Relaxed structures from a DFT study of gaseous GeH2(OH); name: dihydrido(hydroxo)germanium

They can include metastable forms and fragments. An ion may have rearranged or come apart. Learned potentials proposed many of the starting structures.

The neutral form of GeH2(OH) (1 Ge, 3 H and 1 O atoms, doublet), relaxed in ωB97X-D3(BJ):
5
pbc="F F F"
Ge 0.201 -0.653 0.046
H 1.646 -0.634 -0.49
H -0.832 -0.917 -1.083
O -0.045 1 0.68
H -0.969 1.204 0.847

The cation of GeH2(OH) (1 Ge, 3 H and 1 O atoms, charge +1, singlet), relaxed in ωB97X-D3(BJ):
5
pbc="F F F"
Ge 0.281 -0.4 -0.223
H 1.762 -0.68 -0.113
H -0.78 -1.174 -0.982
O -0.169 0.984 0.648
H -1.094 1.27 0.669

The anion of GeH2(OH) (1 Ge, 3 H and 1 O atoms, charge -1, singlet), relaxed in ωB97X-D3(BJ):
5
pbc="F F F"
Ge 0.326 -0.825 0.396
H 1.444 -0.194 -0.609
H -0.678 -1.141 -0.849
O -0.469 0.818 0.925
H -0.623 1.342 0.137
